Relaxed crystal structures

Y5CdAs4 (I4/m), relaxed in r2SCAN:
{"group": "I4/m", "cell": {"a": 9.301, "c": 5.868}, "sites": [["Cd", "2a", 0, 0, 0], ["As", "8h", 0.2017, 0.3962, 0], ["Y", "2b", 0, 0, 0.5], ["Y", "8h", 0.3177, 0.1092, 0]]}

La4Cd2As5 (P-3m1), relaxed in r2SCAN:
{"group": "P-3m1", "cell": {"a": 4.419, "c": 17.965}, "sites": [["As", "1a", 0, 0, 0], ["La", "2d", "1/3", "2/3", 0.0962], ["As", "2d", "2/3", "1/3", 0.1988], ["La", "2c", 0, 0, 0.2889], ["As", "2d", "1/3", "2/3", 0.3965], ["Cd", "2d", "2/3", "1/3", 0.4447]]}

La4Pt2CdAs3 (P3m1), relaxed in r2SCAN:
{"group": "P3m1", "cell": {"a": 4.443, "c": 15.433}, "sites": [["As", "1a", 0, 0, 0], ["La", "1b", "1/3", "2/3", 0.1197], ["Pt", "1a", 0, 0, 0.241], ["As", "1c", "2/3", "1/3", 0.2534], ["La", "1b", "1/3", "2/3", 0.3768], ["As", "1a", 0, 0, 0.4942], ["La", "1c", "2/3", "1/3", 0.6081], ["Pt", "1b", "1/3", "2/3", 0.7303], ["Cd", "1a", 0, 0, 0.7582], ["La", "1c", "2/3", "1/3", 0.8948]]}

Gd4Cd2As5 (P-3m1), relaxed in r2SCAN:
{"group": "P-3m1", "cell": {"a": 4.25, "c": 17.342}, "sites": [["As", "1a", 0, 0, 0], ["Gd", "2d", "1/3", "2/3", 0.0934], ["As", "2d", "2/3", "1/3", 0.1929], ["Gd", "2c", 0, 0, 0.2805], ["As", "2d", "1/3", "2/3", 0.3861], ["Cd", "2d", "2/3", "1/3", 0.445]]}

La4Pt2Cd2As5 (R-3m), relaxed in r2SCAN:
{"group": "R-3m", "cell": {"a": 4.38, "c": 57.987}, "sites": [["As", "3a", 0, 0, 0], ["La", "6c", 0, 0, 0.3638], ["Pt", "6c", 0, 0, 0.0687], ["As", "6c", 0, 0, 0.7316], ["La", "6c", 0, 0, 0.4331], ["As", "6c", 0, 0, 0.1339], ["Cd", "6c", 0, 0, 0.8166]]}

La6Pt3Cd2As7 (R3m), no spin, relaxed in r2SCAN:
{"group": "R3m", "cell": {"a": 4.388, "c": 80.313}, "sites": [["As", "3a", 0, 0, 0], ["La", "3a", 0, 0, 0.6908], ["As", "3a", 0, 0, 0.3779], ["La", "3a", 0, 0, 0.0677], ["As", "3a", 0, 0, 0.7597], ["Pt", "3a", 0, 0, 0.4252], ["La", "3a", 0, 0, 0.1181], ["As", "3a", 0, 0, 0.4764], ["Pt", "3a", 0, 0, 0.8104], ["La", "3a", 0, 0, 0.1689], ["Pt", "3a", 0, 0, 0.8601], ["As", "3a", 0, 0, 0.5285], ["La", "3a", 0, 0, 0.2191], ["As", "3a", 0, 0, 0.9088], ["La", "3a", 0, 0, 0.5959], ["As", "3a", 0, 0, 0.2867], ["Cd", "3a", 0, 0, 0.9644], ["Cd", "3a", 0, 0, 0.3224]]}

La6Pt3Cd2As7 (R3m), relaxed in r2SCAN:
{"group": "R3m", "cell": {"a": 4.388, "c": 80.311}, "sites": [["As", "3a", 0, 0, 0], ["La", "3a", 0, 0, 0.6908], ["As", "3a", 0, 0, 0.378], ["La", "3a", 0, 0, 0.0677], ["As", "3a", 0, 0, 0.7597], ["Pt", "3a", 0, 0, 0.4253], ["La", "3a", 0, 0, 0.1181], ["As", "3a", 0, 0, 0.4765], ["Pt", "3a", 0, 0, 0.8105], ["La", "3a", 0, 0, 0.1689], ["Pt", "3a", 0, 0, 0.8601], ["As", "3a", 0, 0, 0.5285], ["La", "3a", 0, 0, 0.2191], ["As", "3a", 0, 0, 0.9088], ["La", "3a", 0, 0, 0.5959], ["As", "3a", 0, 0, 0.2867], ["Cd", "3a", 0, 0, 0.9644], ["Cd", "3a", 0, 0, 0.3224]]}
